Relaxed point defects in LaKTe2 (R-3m)

Each is one defect in a periodic cell, named by the atoms that it adds and removes. Nearby atoms may have rearranged, and its site needn't be the most stable one. Unless it was free, the lattice is the bulk crystal's, which may come from another functional.

One Te vacancy (K12La12Te23, charge +2), relaxed in r2SCAN+rVV10:
47
Lattice="-9.3712 2.7052 -8.0733 -2.3428 -9.4684 -8.0733 -11.7141 1.3526 8.0733" pbc="T T T"
K -11.708 -3.934 -12.207
Te -14.04 -2.775 -9.864
Te -7.082 -6.748 -9.828
Te -9.389 -2.757 -9.826
La -18.79 -5.403 -8.109
La -11.717 -1.349 -8.073
La -9.393 2.694 -8.067
La -14.289 -5.283 -7.897
La -9.138 -5.278 -7.885
Te -9.436 -8.087 -6.373
Te -11.72 -4.129 -6.377
Te -4.692 -8.102 -6.285
Te -21.096 -4.066 -6.285
Te -14.101 -0.021 -6.338
Te -9.361 -0.011 -6.287
Te -16.504 -4 -6.228
Te -6.911 -3.992 -6.223
K -11.723 -6.766 -4.05
K -7.042 -6.768 -4.051
K -9.384 -2.717 -4.053
K -11.815 1.295 -4.141
K -6.919 1.294 -4.131
K -16.408 -6.786 -4.036
K -18.782 -2.723 -3.963
K -14.033 -2.69 -4.03
K -4.63 -2.674 -4.007
K -16.381 1.37 -4.034
Te -14.066 -5.428 -1.808
Te -9.384 -5.417 -1.811
Te -2.349 -1.353 -1.771
Te -16.389 -1.344 -1.797
Te -11.644 -1.325 -1.788
Te -7.081 -1.309 -1.788
Te -18.76 2.709 -1.805
Te -14 2.752 -1.793
La -7.035 -4.067 -0.067
La -14.04 0.013 -0.055
La -16.349 -4.05 -0.029
La -11.737 -4.107 -0.038
La -18.711 0.038 -0.029
La -4.686 0.002 -0.002
La -9.372 -0.261 0.174
Te -14.032 -2.669 1.733
Te -16.36 1.356 1.732
Te -11.649 1.384 1.691
Te -9.375 -2.824 1.844
K -11.736 -1.34 4.042

One La vacancy (K12La11Te24, charge -3), relaxed in r2SCAN+rVV10:
47
Lattice="-9.3712 2.7052 -8.0733 -2.3428 -9.4684 -8.0733 -11.7141 1.3526 8.0733" pbc="T T T"
K -11.712 -4.113 -12.196
Te -11.703 -6.758 -9.857
Te -7.045 -6.76 -9.881
Te -14.067 -2.731 -9.852
Te -9.377 -2.725 -9.883
La -18.845 -5.416 -8.068
La -14.057 -5.403 -8.078
La -9.354 -5.402 -8.067
La -11.652 -1.263 -8.086
Te -9.394 -8.113 -6.308
Te -16.366 -4.062 -6.3
Te -11.723 -4.083 -6.31
Te -7.018 -4.054 -6.342
Te -14.06 -0.005 -6.293
Te -4.812 -8.053 -6.239
Te -20.931 -3.972 -6.226
Te -9.375 -0.141 -6.243
K -4.746 -2.739 -4.06
K -11.652 1.382 -4.122
K -7.07 1.377 -4.119
K -16.348 -6.788 -3.961
K -11.767 -6.791 -3.958
K -7.071 -6.746 -4.045
K -18.674 -2.671 -4.02
K -14.038 -2.655 -4.037
K -9.381 -2.749 -4.045
K -16.346 1.34 -4.037
Te -2.488 -1.439 -1.857
Te -9.359 -5.401 -1.786
Te -14.045 -5.262 -1.842
Te -11.696 -1.325 -1.768
Te -7.053 -1.348 -1.779
Te -18.609 2.643 -1.844
Te -14.023 2.706 -1.774
Te -16.4 -1.354 -1.741
La -16.339 -4.152 -0.002
La -11.771 -4.146 0.006
La -7.023 -4.056 -0.002
La -14.066 -0.005 -0.015
La -9.36 -0.006 -0.002
La -4.575 0.004 -0.014
La -18.791 0.098 -0.006
Te -14.044 -2.683 1.804
Te -9.355 -2.679 1.773
Te -11.716 1.348 1.777
Te -16.373 1.351 1.802
K -11.707 -1.297 4.115

One La vacancy (K12La11Te24, charge -2, atomic moments summing to 0.6 μB), relaxed in r2SCAN+rVV10:
47
Lattice="-9.3712 2.7052 -8.0733 -2.3428 -9.4684 -8.0733 -11.7141 1.3526 8.0733" pbc="T T T"
K -11.699 -4.102 -12.181
Te -11.713 -6.763 -9.862
Te -7.036 -6.751 -9.878
Te -14.073 -2.736 -9.862
Te -9.368 -2.723 -9.881
La -14.055 -5.407 -8.077
La -9.369 -5.411 -8.083
La -11.682 -1.275 -8.133
La -18.817 -5.398 -8.024
Te -9.376 -8.115 -6.308
Te -4.786 -8.047 -6.261
Te -16.357 -4.057 -6.29
Te -11.714 -4.062 -6.312
Te -7.043 -4.065 -6.312
Te -9.36 -0.116 -6.27
Te -14.053 0 -6.309
Te -20.953 -3.984 -6.228
K -14.027 -2.655 -4.053
K -4.737 -2.736 -4.057
K -16.338 1.35 -4.055
K -11.665 1.376 -4.112
K -7.053 1.387 -4.105
K -16.364 -6.797 -3.976
K -11.755 -6.785 -3.967
K -7.08 -6.756 -4.026
K -9.391 -2.752 -4.028
K -18.682 -2.673 -4.025
Te -2.468 -1.426 -1.853
Te -9.368 -5.407 -1.771
Te -14.06 -5.292 -1.812
Te -7.061 -1.352 -1.789
Te -16.376 -1.343 -1.769
Te -11.705 -1.347 -1.767
Te -18.63 2.639 -1.819
Te -14.046 2.709 -1.77
La -4.602 -0.008 -0.056
La -16.366 -4.106 0
La -7.024 -4.058 -0.004
La -18.767 0.049 -0.01
La -14.049 0.007 0.001
La -9.365 -0.002 -0.003
La -11.737 -4.136 0.052
Te -14.052 -2.685 1.798
Te -9.343 -2.673 1.782
Te -16.383 1.342 1.796
Te -11.707 1.355 1.783
K -11.718 -1.308 4.1

One interstitial Te atom (K12La12Te25, charge -2), loosely relaxed in r2SCAN+rVV10:
49
Lattice="-9.3712 2.7052 -8.0733 -2.3428 -9.4684 -8.0733 -11.7141 1.3526 8.0733" pbc="T T T"
K -11.666 -4.096 -12.133
Te -11.871 -6.855 -9.941
Te -7.003 -6.772 -9.886
Te -9.365 -2.677 -9.888
Te -14.01 -2.823 -9.788
La -9.488 -5.479 -8.291
La -18.727 -5.324 -8.316
La -14.112 -5.491 -8.053
La -23.33 -5.357 -8.065
La -4.69 -5.289 -7.964
La -11.646 -1.385 -8.039
La -6.924 -1.42 -7.959
Te -21.015 -4.022 -6.39
Te -16.404 -4.022 -6.359
Te -9.429 -8.149 -6.335
Te -4.641 -8.1 -6.289
Te -7.546 -4.355 -6.333
Te -11.771 -4.093 -6.336
Te -4.708 -2.72 -6.278
Te -14.034 0.014 -6.344
Te -9.339 0.03 -6.287
K -11.706 -6.757 -4.076
K -6.97 -6.837 -4.083
K -18.763 -2.717 -4.105
K -14.074 -2.713 -4.088
K -9.412 -2.623 -4.079
K -16.413 1.339 -4.083
K -11.761 1.325 -4.1
K -7.034 1.414 -4.063
K -16.394 -6.723 -4.027
K -4.661 -2.688 -3.263
Te -9.215 -5.326 -1.969
Te -16.419 -1.365 -1.981
Te -14.087 -5.413 -1.836
Te -11.765 -1.31 -1.843
Te -14.048 2.644 -1.844
Te -18.755 2.68 -1.834
Te -7.107 -1.251 -1.716
Te -2.241 -1.294 -1.67
La -11.631 -4.09 -0.243
La -7.023 -4.052 -0.004
La -9.468 -0.008 0.022
La -4.679 0.073 0.034
La -14.185 -0.073 0.111
Te -13.566 -2.97 1.748
Te -9.343 -2.726 1.722
Te -16.383 1.914 1.737
Te -11.759 1.327 1.837
K -11.679 -1.358 4.05

One interstitial Te atom (K12La12Te25, charge -1, atomic moments summing to 0.6 μB), relaxed in r2SCAN+rVV10:
49
Lattice="-9.3712 2.7052 -8.0733 -2.3428 -9.4684 -8.0733 -11.7141 1.3526 8.0733" pbc="T T T"
K -11.677 -4.158 -12.065
Te -11.826 -6.828 -9.85
Te -7.009 -6.751 -9.844
Te -9.348 -2.692 -9.842
Te -14.025 -2.846 -9.738
La -18.745 -5.316 -8.346
La -9.429 -5.445 -8.167
La -14.106 -5.48 -8.006
La -16.404 -1.355 -8.022
La -11.653 -1.379 -8.03
Te -21.045 -4.036 -6.414
Te -9.417 -8.126 -6.291
Te -4.636 -8.08 -6.315
Te -7.325 -4.23 -6.302
Te -16.451 -4.063 -6.341
Te -11.746 -4.095 -6.296
Te -14.042 0.011 -6.316
Te -9.317 0.023 -6.316
K -11.747 -6.778 -4.07
K -6.955 -6.805 -4.104
K -18.798 -2.738 -4.095
K -14.082 -2.73 -4.104
K -9.37 -2.626 -4.105
K -16.436 1.343 -4.103
K -11.7 1.356 -4.116
K -16.464 -6.781 -4.035
K -7.099 1.44 -3.994
K -4.864 -2.805 -3.295
Te -9.225 -5.328 -1.978
Te -16.416 -1.36 -2.006
Te -14.12 -5.417 -1.862
Te -11.693 -1.331 -1.892
Te -18.775 2.656 -1.86
Te -14.027 2.71 -1.897
Te -7.134 -1.254 -1.666
Te -2.327 -1.343 -1.715
La -11.636 -4.113 -0.275
La -14.043 0.007 -0.157
La -14.002 -8.085 -0.032
La -4.677 0.068 0.043
La -16.374 -3.901 0.083
La -18.592 -0.055 0.088
La -9.453 -0.008 0.07
Te -13.658 -3.11 1.735
Te -9.404 -2.749 1.733
Te -16.549 1.902 1.738
Te -16.007 -1.125 1.813
Te -11.81 1.297 1.818
K -11.766 -1.397 4.04

One interstitial K atom (K13La12Te24, charge +1), relaxed in r2SCAN+rVV10:
49
Lattice="-9.3712 2.7052 -8.0733 -2.3428 -9.4684 -8.0733 -11.7141 1.3526 8.0733" pbc="T T T"
La -11.668 -6.737 -16.072
K -11.701 -4.059 -12.125
Te -11.733 -6.774 -9.888
Te -14.018 -2.72 -9.861
Te -7.066 -6.773 -9.84
Te -9.399 -2.732 -9.839
La -18.723 -5.362 -8.112
La -14.053 -5.407 -8.115
La -9.422 -5.441 -8.085
La -4.712 -5.426 -8.09
La -7.056 -1.365 -8.088
La -11.705 -1.391 -7.997
Te -7.08 -4.088 -6.354
Te -16.382 -4.002 -6.354
Te -9.422 -8.119 -6.273
Te -4.678 -8.082 -6.278
Te -11.741 -4.103 -6.273
Te -21.036 -4.03 -6.288
Te -14.064 -0.006 -6.283
Te -9.337 -0.01 -6.274
K -7.041 -6.774 -4.067
K -18.761 -2.712 -4.058
K -14.047 -2.696 -4.056
K -9.384 -2.718 -4.066
K -16.388 1.353 -4.06
K -11.696 1.363 -4.078
K -11.729 -6.774 -4.025
K -16.399 -6.342 -3.985
K -5.055 -2.915 -3.996
K -7.018 1.365 -4.048
Te -14.037 -5.407 -1.759
Te -9.34 -5.394 -1.824
Te -16.452 -1.379 -1.836
Te -11.688 -1.368 -1.84
Te -7.022 -1.31 -1.786
Te -18.726 2.724 -1.754
Te -14.057 2.733 -1.84
Te -2.336 -1.345 -1.532
La -14.066 -0.009 -0.23
La -11.667 -4.068 -0.043
La -6.997 -4.036 -0.048
La -9.367 0.001 -0.04
La -4.718 0.026 0.075
Te -14.047 -2.733 1.702
Te -9.32 -2.719 1.718
Te -16.413 1.377 1.701
Te -11.709 1.357 1.712
K -14.063 -0.009 3.429
K -11.343 -1.559 4.095

One interstitial La atom (K12La13Te24, charge +3), relaxed in r2SCAN+rVV10:
49
Lattice="-9.3712 2.7052 -8.0733 -2.3428 -9.4684 -8.0733 -11.7141 1.3526 8.0733" pbc="T T T"
K -11.712 -4.103 -12.106
Te -14.012 -2.749 -9.851
Te -11.782 -6.802 -9.841
Te -7.095 -6.764 -9.825
Te -9.406 -2.764 -9.825
La -9.458 -5.463 -8.069
La -14.064 -5.375 -8.1
La -4.76 -5.446 -8.086
La -18.695 -5.317 -8.11
La -7.097 -1.398 -8.089
La -23.352 -5.366 -8.029
La -11.705 -1.425 -8.008
Te -7.11 -4.103 -6.369
Te -16.381 -3.98 -6.354
Te -9.431 -8.135 -6.265
Te -4.669 -8.108 -6.322
Te -11.758 -4.105 -6.266
Te -21.04 -4.031 -6.296
Te -14.015 0.022 -6.315
Te -9.356 0.008 -6.323
K -7.035 -6.788 -4.085
K -18.779 -2.722 -4.065
K -14.04 -2.675 -4.079
K -9.394 -2.704 -4.084
K -16.366 1.353 -4.075
K -11.676 1.37 -4.097
K -11.708 -6.762 -3.984
K -7.068 1.383 -4.032
K -16.376 -6.153 -3.896
K -5.223 -3.019 -3.937
Te -9.319 -5.381 -1.817
Te -16.482 -1.4 -1.847
Te -11.664 -1.378 -1.842
Te -7.042 -1.293 -1.782
Te -14.052 2.762 -1.843
Te -14.011 -5.345 -1.702
Te -2.333 -1.347 -1.748
Te -18.668 2.718 -1.703
La -14.074 -0.009 -0.456
La -11.608 -4.064 -0.036
La -6.966 -4.021 -0.032
La -9.342 -0.025 -0.029
La -4.741 0.042 0.064
Te -9.293 -2.727 1.719
Te -14.049 -2.637 1.799
Te -16.338 1.326 1.796
Te -11.797 1.301 1.817
La -14.079 -0.011 3.299
K -11.175 -1.635 4.175

One interstitial La atom (K12La13Te24, charge +2, atomic moments summing to 0.5 μB), relaxed in r2SCAN+rVV10:
49
Lattice="-9.3712 2.7052 -8.0733 -2.3428 -9.4684 -8.0733 -11.7141 1.3526 8.0733" pbc="T T T"
K -11.705 -4.112 -12.103
Te -14.017 -2.746 -9.855
Te -11.77 -6.796 -9.85
Te -7.096 -6.756 -9.822
Te -9.399 -2.765 -9.823
La -9.458 -5.458 -8.058
La -14.072 -5.387 -8.103
La -4.742 -5.428 -8.087
La -18.693 -5.336 -8.113
La -7.071 -1.395 -8.088
La -23.367 -5.376 -8.04
La -11.703 -1.408 -8.023
Te -7.106 -4.103 -6.355
Te -9.42 -8.141 -6.272
Te -4.673 -8.111 -6.32
Te -11.76 -4.088 -6.27
Te -21.047 -4.034 -6.307
Te -16.38 -3.979 -6.345
Te -14.026 0.017 -6.319
Te -9.359 0.006 -6.321
K -7.037 -6.792 -4.081
K -18.78 -2.724 -4.065
K -14.037 -2.651 -4.052
K -9.399 -2.703 -4.082
K -16.344 1.344 -4.051
K -11.703 1.359 -4.078
K -11.692 -6.755 -3.986
K -7.071 1.389 -4.034
K -16.382 -6.177 -3.899
K -5.198 -3.004 -3.936
Te -9.318 -5.38 -1.816
Te -16.495 -1.409 -1.843
Te -11.651 -1.38 -1.845
Te -2.34 -1.35 -1.766
Te -7.044 -1.298 -1.784
Te -14.048 2.774 -1.845
Te -14.012 -5.36 -1.719
Te -18.677 2.719 -1.718
La -14.077 -0.01 -0.338
La -11.624 -4.051 -0.04
La -6.975 -4.026 -0.038
La -9.358 -0.026 -0.032
La -4.727 0.035 0.048
Te -9.291 -2.726 1.728
Te -14.041 -2.713 1.802
Te -11.736 1.337 1.816
Te -16.397 1.368 1.8
La -14.08 -0.013 3.203
K -11.199 -1.629 4.172

Te in place of one K atom (K11La12Te25, charge +1), relaxed in r2SCAN+rVV10:
48
Lattice="-9.3712 2.7052 -8.0733 -2.3428 -9.4684 -8.0733 -11.7141 1.3526 8.0733" pbc="T T T"
K -11.72 -4.074 -12.106
Te -6.959 -6.791 -9.901
Te -11.746 -6.75 -9.801
Te -14.042 -2.766 -9.817
Te -9.422 -2.749 -9.786
La -9.278 -5.518 -8.14
La -18.784 -5.401 -8.104
La -4.701 -5.399 -8.054
La -16.406 -1.393 -8.084
La -7.061 -1.353 -8.052
La -11.749 -1.272 -8.12
La -9.326 2.649 -8.059
La -14.113 -5.401 -7.994
Te -9.347 -8.138 -6.334
Te -4.644 -8.1 -6.321
Te -21.096 -4.05 -6.29
Te -16.453 -4.051 -6.275
Te -11.582 -4.098 -6.257
Te -7.016 -4.098 -6.303
Te -14.05 0 -6.284
Te -9.414 -0.039 -6.262
Te -12.917 -6.097 -4.619
K -16.457 -6.787 -4.085
K -4.649 -2.771 -4.068
K -7.074 -6.796 -4.033
K -18.777 -2.688 -4.044
K -9.315 -2.739 -3.989
K -14.105 -2.634 -4.034
K -16.419 1.427 -4.03
K -11.714 1.385 -4.018
K -7.043 1.356 -4.047
Te -14.012 -5.426 -1.789
Te -9.379 -5.421 -1.791
Te -16.431 -1.352 -1.789
Te -6.929 -1.398 -1.826
Te -2.303 -1.366 -1.819
Te -18.757 2.687 -1.766
Te -11.703 -1.319 -1.742
Te -14.032 2.698 -1.73
La -9.219 -0.051 -0.099
La -11.625 -4.053 0.007
La -14.145 -0.034 -0.047
La -4.635 -0.011 0.009
Te -14.019 -2.715 1.743
Te -9.328 -2.692 1.774
Te -11.568 1.207 1.814
Te -16.404 1.334 1.778
K -11.652 -1.442 4.082

Te in place of one K atom (K11La12Te25, charge +3), relaxed in r2SCAN+rVV10:
48
Lattice="-9.3712 2.7052 -8.0733 -2.3428 -9.4684 -8.0733 -11.7141 1.3526 8.0733" pbc="T T T"
K -11.694 -4.093 -12.113
Te -11.716 -6.765 -9.781
Te -7.076 -6.794 -9.796
Te -14.004 -2.717 -9.784
Te -9.416 -2.736 -9.796
La -18.724 -5.407 -8.122
La -7.039 -1.402 -8.109
La -14.065 -5.411 -8.031
La -9.389 -5.423 -8.039
La -11.701 -1.326 -8.033
Te -4.636 -8.089 -6.356
Te -21.079 -4.062 -6.373
Te -16.447 -4.025 -6.35
Te -9.32 0.029 -6.363
Te -6.984 -4.043 -6.346
Te -14.067 -0.009 -6.301
Te -9.575 -7.995 -5.971
Te -11.708 -4.278 -5.991
K -18.78 -2.729 -4.054
K -16.517 -6.767 -4.05
Te -11.71 -6.769 -4.04
K -6.905 -6.766 -4.026
K -4.684 -2.707 -4.041
K -14.092 -2.644 -4.042
K -9.311 -2.6 -4.029
K -16.358 1.286 -4.039
K -11.67 1.369 -4.028
K -7.046 1.383 -4.04
Te -13.858 -5.523 -2.091
Te -9.57 -5.524 -2.103
Te -18.742 2.948 -2.109
Te -16.389 -1.347 -1.782
Te -2.377 -1.379 -1.738
Te -11.715 -1.295 -1.728
Te -7.013 -1.296 -1.708
Te -14.002 2.67 -1.73
La -14.04 -8.102 -0.043
La -16.43 -4.052 -0.046
La -11.702 -4.049 -0.043
La -6.985 -4.031 -0.018
La -14.103 -0.031 0.004
La -9.38 -0.009 0.04
La -4.635 -0.016 0.03
Te -14.069 -2.759 1.706
Te -9.363 -2.762 1.725
Te -16.451 1.365 1.701
Te -11.498 1.474 2.108
K -11.768 -1.46 4.019

Te in place of one K atom (K11La12Te25, charge -1), loosely relaxed in r2SCAN+rVV10:
48
Lattice="-9.3712 2.7052 -8.0733 -2.3428 -9.4684 -8.0733 -11.7141 1.3526 8.0733" pbc="T T T"
K -11.709 -4.072 -12.137
Te -7.012 -6.752 -9.897
Te -14.034 -2.599 -9.909
Te -11.678 -6.76 -9.819
Te -9.339 -2.73 -9.815
La -14 -5.27 -8.152
La -4.695 -5.414 -8.087
La -11.681 -1.316 -8.052
La -9.353 -5.418 -8.041
La -18.624 -5.296 -7.985
La -7.008 -1.397 -7.992
Te -4.605 -8.134 -6.364
Te -9.217 -8.066 -6.317
Te -21.099 -4.036 -6.335
Te -11.687 -4.027 -6.321
Te -14.024 0.047 -6.277
Te -9.343 0.08 -6.342
Te -7.008 -4.059 -6.245
Te -16.295 -3.97 -6.248
K -18.745 -2.726 -4.05
K -16.448 1.456 -4.064
K -16.252 -6.74 -4.011
K -7.019 -6.743 -4.029
K -13.954 -2.653 -4.03
K -9.396 -2.703 -4.022
K -4.718 -2.628 -4.04
K -11.659 1.4 -4.04
K -7.033 1.385 -4.045
Te -9.339 -5.387 -1.753
Te -14.051 -5.242 -1.767
Te -2.354 -1.368 -1.827
Te -16.441 -1.34 -1.831
Te -14.029 2.759 -1.793
Te -11.643 -1.272 -1.723
Te -7.09 -1.276 -1.732
Te -18.495 2.637 -1.587
La -13.988 -8.059 -0.251
La -14.119 -0.003 -0.097
La -11.691 -4.031 -0.029
La -7.02 -3.99 -0.006
La -4.653 0.015 -0.034
La -9.361 0.084 0.242
Te -11.895 1.519 1.584
Te -14.101 -2.675 1.742
Te -9.367 -2.733 1.814
Te -16.361 1.398 1.797
K -11.866 -1.626 4.027
Te -10.246 1.179 4.037

Te in place of one K atom (K11La12Te25, charge -3), loosely relaxed in r2SCAN+rVV10:
48
Lattice="-9.3712 2.7052 -8.0733 -2.3428 -9.4684 -8.0733 -11.7141 1.3526 8.0733" pbc="T T T"
K -11.695 -4.056 -12.157
Te -11.661 -6.734 -9.908
Te -7.012 -6.732 -9.872
Te -14.055 -2.709 -9.901
Te -9.336 -2.706 -9.866
La -14.026 -5.419 -8.106
La -9.359 -5.403 -8.063
La -11.679 -1.343 -8.1
La -18.69 -5.445 -8.03
La -4.702 -5.37 -7.944
La -6.999 -1.391 -7.939
Te -4.62 -8.159 -6.376
Te -9.345 -8.111 -6.355
Te -21.081 -4.052 -6.35
Te -11.698 -4.045 -6.35
Te -9.374 0.072 -6.369
Te -16.322 -4.029 -6.28
Te -14.031 0.018 -6.318
Te -7.055 -4.082 -6.165
K -18.729 -2.694 -4.06
K -13.998 -2.661 -4.085
K -16.342 1.388 -4.085
K -11.667 1.381 -4.088
K -7.011 1.37 -4.091
K -7.094 -6.803 -4.036
K -16.241 -6.72 -4.011
K -9.433 -2.748 -4.042
K -4.688 -2.716 -4.026
Te -12.97 -7.507 -3.373
Te -16.452 -1.384 -1.807
Te -2.419 -1.403 -1.82
Te -11.679 -1.331 -1.838
Te -7.033 -1.35 -1.833
Te -14.023 2.722 -1.831
Te -9.356 -5.409 -1.713
Te -14.13 -4.918 -1.627
Te -18.343 2.391 -1.614
La -13.884 -8.024 -0.467
La -14.101 -0.03 -0.077
La -7.024 -4.053 -0.036
La -11.712 -3.999 0.028
La -9.365 0.034 -0.032
La -4.657 0.021 -0.034
Te -11.773 1.324 1.464
Te -9.311 -2.653 1.789
Te -14.018 -2.627 1.901
Te -16.303 1.333 1.907
K -11.596 -1.251 4.063

Te in place of one K atom (K11La12Te25, charge +2, atomic moments summing to 0.6 μB), relaxed in r2SCAN+rVV10:
48
Lattice="-9.3712 2.7052 -8.0733 -2.3428 -9.4684 -8.0733 -11.7141 1.3526 8.0733" pbc="T T T"
K -11.699 -4.08 -12.115
Te -14.054 -2.682 -9.854
Te -9.385 -2.696 -9.856
Te -11.719 -6.767 -9.817
Te -7.067 -6.773 -9.812
La -18.748 -5.467 -8.08
La -14.045 -5.352 -8.072
La -9.401 -5.357 -8.078
La -4.715 -5.416 -8.097
La -7.038 -1.385 -8.071
La -11.702 -1.323 -8.082
Te -16.442 -4.018 -6.357
Te -4.643 -8.108 -6.342
Te -21.075 -4.057 -6.335
Te -6.984 -4.095 -6.321
Te -11.712 -4.012 -6.267
Te -14.099 0.013 -6.319
Te -9.353 -0.012 -6.299
Te -9.594 -7.95 -6.013
K -18.759 -2.704 -4.051
K -14.05 -2.682 -4.061
Te -11.71 -6.771 -4.043
K -6.942 -6.796 -4.031
K -16.481 -6.728 -4.049
K -9.353 -2.681 -4.04
K -4.685 -2.707 -4.04
K -16.399 1.325 -4.02
K -11.694 1.348 -4.031
K -7.039 1.371 -4.039
Te -13.829 -5.576 -2.062
Te -9.581 -5.59 -2.07
Te -16.356 -1.37 -1.764
Te -2.381 -1.317 -1.764
Te -18.737 2.659 -1.815
Te -11.706 -1.315 -1.728
Te -7.034 -1.293 -1.725
Te -14.006 2.664 -1.721
La -11.697 -4.075 -0.04
La -7.006 -4.028 -0.031
La -14.082 -0.038 0.016
La -9.384 0.018 0.038
La -4.649 0.001 0.016
La -21.048 4.004 -0.002
Te -14.05 -2.766 1.72
Te -9.371 -2.741 1.722
Te -16.396 1.325 1.772
Te -11.492 1.538 2.075
K -11.727 -1.382 4.031

Te in place of one La atom (K12La11Te25, charge -1), loosely relaxed in r2SCAN+rVV10:
48
Lattice="-9.3712 2.7052 -8.0733 -2.3428 -9.4684 -8.0733 -11.7141 1.3526 8.0733" pbc="T T T"
K -11.727 -4.127 -12.206
Te -9.361 -2.762 -9.914
Te -14.025 -2.695 -9.861
Te -11.723 -6.752 -9.846
Te -7.041 -6.739 -9.842
Te -9.41 1.385 -8.522
La -11.628 -1.319 -8.157
La -14.047 -5.391 -8.08
La -9.388 -5.411 -8.071
La -7.051 -1.38 -8.1
La -18.744 -5.334 -7.916
Te -4.79 -8.067 -6.254
Te -16.314 -3.996 -6.274
Te -11.711 -4 -6.326
Te -7.073 -4.044 -6.323
Te -13.971 0.001 -6.33
Te -9.452 -8.083 -6.242
Te -20.983 -4.002 -6.24
Te -9.361 -0.102 -6.031
K -4.802 -2.776 -4.111
K -16.296 1.286 -4.099
K -16.365 -6.675 -4.006
K -11.783 -6.678 -3.979
K -7.053 -6.745 -4.019
K -18.683 -2.677 -4.04
K -14.02 -2.64 -4.008
K -6.991 1.448 -4.019
K -11.75 1.45 -4.011
K -9.393 -2.822 -3.943
Te -2.596 -1.333 -1.932
Te -18.542 2.688 -1.864
Te -14.059 -5.295 -1.809
Te -11.712 -1.317 -1.756
Te -7.023 -1.307 -1.776
Te -9.34 -5.422 -1.732
Te -16.408 -1.323 -1.747
Te -14.099 2.739 -1.73
La -16.337 -4.134 0.008
La -11.774 -4.138 0.017
La -6.996 -4.009 -0.005
La -14.066 0.014 0.024
La -9.394 0.004 0.001
La -4.692 0.097 0.112
Te -14.057 -2.674 1.813
Te -9.343 -2.674 1.77
Te -16.43 1.342 1.811
Te -11.722 1.381 1.799
K -11.708 -1.361 4.02

Te in place of one La atom (K12La11Te25, charge -3), loosely relaxed in r2SCAN+rVV10:
48
Lattice="-9.3712 2.7052 -8.0733 -2.3428 -9.4684 -8.0733 -11.7141 1.3526 8.0733" pbc="T T T"
K -11.619 -4.021 -12.108
Te -11.693 -6.759 -9.879
Te -7.026 -6.758 -9.915
Te -9.326 -2.68 -9.864
Te -14.015 -2.695 -9.811
La -14.021 -5.385 -8.075
La -9.358 -5.396 -8.115
La -16.346 -1.356 -8.061
La -18.835 -5.424 -8.019
La -11.569 -1.119 -8.048
Te -7.021 -4.156 -6.408
Te -11.69 -4.022 -6.351
Te -9.359 -8.092 -6.304
Te -16.334 -4.064 -6.283
Te -14.047 0.023 -6.286
Te -20.927 -3.956 -6.193
Te -9.228 -0.288 -6.116
Te -4.858 -7.862 -5.906
K -4.95 -2.857 -4.187
K -13.994 -2.603 -4.068
K -11.607 1.362 -4.126
K -7.023 1.385 -4.109
K -11.706 -6.788 -3.975
K -9.388 -2.855 -4.002
K -18.629 -2.654 -4.012
K -16.316 1.353 -4.005
K -16.281 -6.78 -3.938
K -7.176 -6.713 -3.916
Te -2.564 -1.718 -2.321
Te -13.921 -5.183 -1.911
Te -7.046 -1.368 -1.796
Te -18.603 2.644 -1.803
Te -9.354 -5.412 -1.716
Te -16.337 -1.385 -1.717
Te -11.663 -1.311 -1.75
Te -14.01 2.704 -1.738
La -16.283 -4.234 -0.055
Te -1.581 -0.114 -0.1
La -11.73 -4.119 0.043
La -14.023 -0.003 0.027
La -9.327 0.011 -0.004
La -4.605 0.009 -0.043
La -18.72 0.051 0.007
Te -14.041 -2.699 1.797
Te -9.291 -2.668 1.77
Te -16.336 1.342 1.83
Te -11.663 1.366 1.79
K -11.551 -1.356 4.03

Te in place of one La atom (K12La11Te25, charge -2, atomic moments summing to 0.6 μB), loosely relaxed in r2SCAN+rVV10:
48
Lattice="-9.3712 2.7052 -8.0733 -2.3428 -9.4684 -8.0733 -11.7141 1.3526 8.0733" pbc="T T T"
K -11.623 -4.031 -12.13
Te -11.685 -6.759 -9.885
Te -6.978 -6.787 -9.874
Te -9.343 -2.687 -9.862
Te -14.025 -2.706 -9.844
La -14.023 -5.393 -8.082
La -9.343 -5.41 -8.119
La -16.372 -1.36 -8.071
La -11.648 -1.246 -8.053
La -18.832 -5.411 -8.036
Te -7.044 -4.084 -6.366
Te -9.336 -8.105 -6.322
Te -16.336 -4.058 -6.302
Te -11.675 -4.051 -6.33
Te -14.059 -0.02 -6.273
Te -20.952 -3.978 -6.209
Te -9.278 -0.22 -6.18
Te -4.851 -7.837 -6.022
K -4.883 -2.82 -4.163
K -11.662 1.372 -4.08
K -6.999 1.393 -4.096
K -11.73 -6.782 -3.963
K -16.302 -6.739 -4.017
K -9.385 -2.801 -3.986
K -18.649 -2.673 -4.032
K -13.991 -2.678 -4.044
K -16.335 1.383 -4.036
K -7.174 -6.71 -3.931
Te -2.506 -1.619 -2.219
Te -14.022 -5.275 -1.823
Te -7 -1.35 -1.784
Te -16.328 -1.323 -1.782
Te -11.669 -1.327 -1.758
Te -18.622 2.661 -1.807
Te -14.011 2.721 -1.756
Te -9.372 -5.399 -1.739
La -16.307 -4.058 -0.069
La -18.695 0.066 -0.057
La -11.754 -4.135 0.038
La -14.002 0.025 0.011
La -9.322 0.001 -0.012
La -4.561 -0.025 0.001
Te -1.408 -0.389 0.154
Te -14.038 -2.659 1.806
Te -9.308 -2.679 1.759
Te -16.344 1.34 1.807
Te -11.653 1.368 1.779
K -11.555 -1.35 4.022
